Relaxed structures: AlSb/InAs0.75Sb0.25 on GaSb(001)

Each layer is strained to the substrate's lattice, and an alloy is one quasirandom cell.

A superlattice of the two layers (Al24As18In24Sb30), relaxed in r2SCAN:
96
Lattice="8.6394 0 0 0 8.6394 0 0 0 37.5126" pbc="T T T"
Al 0.021 0.003 0.743
Al 8.638 4.315 0.71
Al 4.3 0.113 0.834
Al 4.325 4.2 0.796
Sb 6.504 0.019 2.314
Sb 2.139 4.298 2.306
Sb 6.504 4.297 2.31
Sb 2.136 0.021 2.353
Al 6.481 6.478 3.843
Al 2.133 2.171 3.9
Al 6.51 2.158 3.887
Al 2.16 6.468 3.855
Sb 4.324 2.162 5.414
Sb 4.324 6.476 5.407
Sb 8.637 6.475 5.411
Sb 8.638 2.163 5.468
Al 4.323 4.321 6.969
Al 8.638 4.333 6.99
Al 0.001 8.625 6.985
Al 4.321 8.637 6.966
Sb 2.165 4.323 8.53
Sb 6.475 4.323 8.531
Sb 2.166 8.635 8.531
Sb 6.476 8.635 8.532
Al 2.161 2.16 10.082
Al 6.479 2.162 10.08
Al 2.163 6.478 10.087
Al 6.478 6.476 10.086
Sb 4.322 2.165 11.637
Sb 8.638 2.165 11.637
Sb 4.322 6.474 11.637
Sb 8.638 6.474 11.638
Al 8.63 -0.001 13.183
Al 0.003 4.32 13.204
Al 4.318 4.323 13.199
Al 4.33 8.636 13.177
Sb 2.164 8.635 14.71
Sb 6.476 8.634 14.748
Sb 2.164 4.325 14.764
Sb 6.476 4.325 14.755
Al 2.176 2.132 16.28
Al 6.465 2.159 16.3
Al 2.16 6.508 16.302
Al 6.479 6.481 16.322
Sb 0.01 2.129 17.789
Sb 4.312 2.133 17.847
Sb 0.009 6.509 17.848
Sb 4.31 6.509 17.853
In 0.08 4.288 19.516
In 8.625 0.033 19.622
In 4.233 4.32 19.563
In 4.336 0.003 19.662
As 2.142 0.025 21.14
As 2.135 4.291 21.138
As 6.501 0.034 21.203
Sb 6.497 4.302 21.178
In 2.084 6.48 22.612
In 2.154 2.155 22.712
In 6.588 6.57 22.776
In 6.482 2.088 22.869
As 0.055 2.148 24.322
As 4.262 2.144 24.318
As 0.075 6.493 24.314
Sb 4.277 6.488 24.309
In 0.09 4.32 25.844
In 0.103 0 25.859
In 4.211 0.084 25.944
In 4.226 4.228 25.927
As 2.134 0.013 27.521
Sb 6.496 0.012 27.522
As 2.137 4.308 27.519
Sb 6.497 4.306 27.524
In 2.158 6.492 29.041
In 2.147 2.149 29.056
In 6.474 6.48 29.247
In 6.488 2.159 29.267
As 0.064 2.141 30.668
As 4.255 2.142 30.675
As 0.06 6.5 30.672
As 4.253 6.499 30.675
In 0.11 4.307 32.141
In 0.031 0.016 32.223
In 4.287 0.001 32.247
In 4.201 4.321 32.167
As 6.495 0.026 33.737
Sb 6.49 4.306 33.745
As 2.144 0.016 33.795
As 2.139 4.299 33.796
In 2.081 6.48 35.277
In 6.574 6.579 35.327
In 6.486 2.074 35.404
In 2.149 2.153 35.353
As 0.012 2.142 36.939
As 4.306 2.139 36.926
As 0.02 6.496 36.939
Sb 4.313 6.494 36.939
